Relaxed surfaces of OCuLaSb (P4/nmm)

Miller indices refer to the conventional cell with roughly a = 4.2 Å, c = 9.1 Å. A slab's termination, or an adsorbate's site, needn't be the most stable one. Unless it was free, the lattice is the bulk crystal's, which may come from another functional.

A (103) slab (10 Cu, 10 La, 10 O and 10 Sb atoms), relaxed in r2SCAN+rVV10 with the first 13 atoms held:
40
Lattice="4.0718 0 0 0 15.6291 0 0 0 28.34" pbc="T T F"
Cu 1.018 0.654 12.9
Sb 1.018 3.255 12.895
O 3.054 8.469 12.9
La 3.054 6.119 13.22
La 1.018 9.227 13.85
O 1.018 6.877 14.17
Sb 3.054 12.091 14.175
Cu 3.054 14.692 14.17
Sb 1.018 0.072 15.435
O 3.054 5.286 15.44
Cu 1.018 13.101 15.44
La 3.054 2.936 15.76
La 1.018 6.045 16.39
O 3.054 15.162 8.05
La 3.054 12.971 8.298
La 1.018 0.326 9.015
Sb 3.054 3.014 9.012
O 1.018 13.464 9.125
Cu 3.054 5.376 9.861
Sb 1.018 6.76 10.234
O 3.054 11.707 10.239
Cu 1.018 3.984 10.372
La 3.054 9.33 10.768
La 1.018 12.506 11.411
Cu 3.054 2.325 11.536
O 1.018 10.161 11.637
Sb 3.054 15.319 11.647
O 1.018 3.706 16.801
Sb 3.054 8.87 16.789
Cu 3.054 11.694 16.768
Cu 1.018 10.187 17.681
O 3.054 2.234 18.102
Sb 1.018 12.699 18.163
La 3.054 15.468 18.288
La 1.018 2.885 18.92
O 1.018 0.633 19.19
Sb 3.054 6.713 19.154
Cu 1.018 8.257 19.286
Cu 3.054 9.677 19.267
Sb 1.018 10.797 20.391

A (114) slab (12 Cu, 12 La, 12 O and 12 Sb atoms), relaxed in r2SCAN+rVV10:
48
Lattice="5.7584 0 0 0 15.0894 0 0 0 25.5516" pbc="T T F"
La 0 6.737 8.045
Sb 0 13.816 8.01
O 1.347 8.601 8.119
O 4.412 8.601 8.119
Sb 0 3.165 8.213
La 0 10.343 8.38
Cu 1.191 0.978 8.717
Cu 4.568 0.978 8.717
Sb 2.879 11.81 9.561
O 1.455 6.248 9.759
O 4.303 6.248 9.759
La 2.879 8.217 9.815
La 2.879 4.299 9.906
Cu 1.362 13.817 10.186
Cu 4.397 13.817 10.186
Sb 2.879 0.79 10.546
Sb 0 9.458 11.566
La 0 5.95 11.656
O 1.447 4.076 11.768
O 4.312 4.076 11.768
Cu 1.465 11.61 11.793
Cu 4.293 11.61 11.793
La 0 2.191 11.886
Sb 0 13.708 12.394
Sb 2.879 7.388 13.157
La 2.879 3.815 13.665
O 1.432 1.93 13.784
O 4.326 1.93 13.784
Cu 1.414 9.485 13.759
Cu 4.345 9.485 13.759
La 2.879 0.056 13.895
Sb 2.879 11.637 13.986
Sb 0 5.216 15.006
Cu 1.517 7.278 15.366
Cu 4.241 7.278 15.366
La 0 1.707 15.645
La 0 12.878 15.737
O 1.424 14.848 15.793
O 4.335 14.848 15.793
Sb 0 9.285 15.991
Cu 1.689 5.028 16.834
Cu 4.07 5.028 16.834
La 2.879 10.752 17.171
Sb 2.879 2.841 17.338
O 1.532 12.495 17.432
O 4.226 12.495 17.432
Sb 2.879 7.279 17.542
La 2.879 14.358 17.506
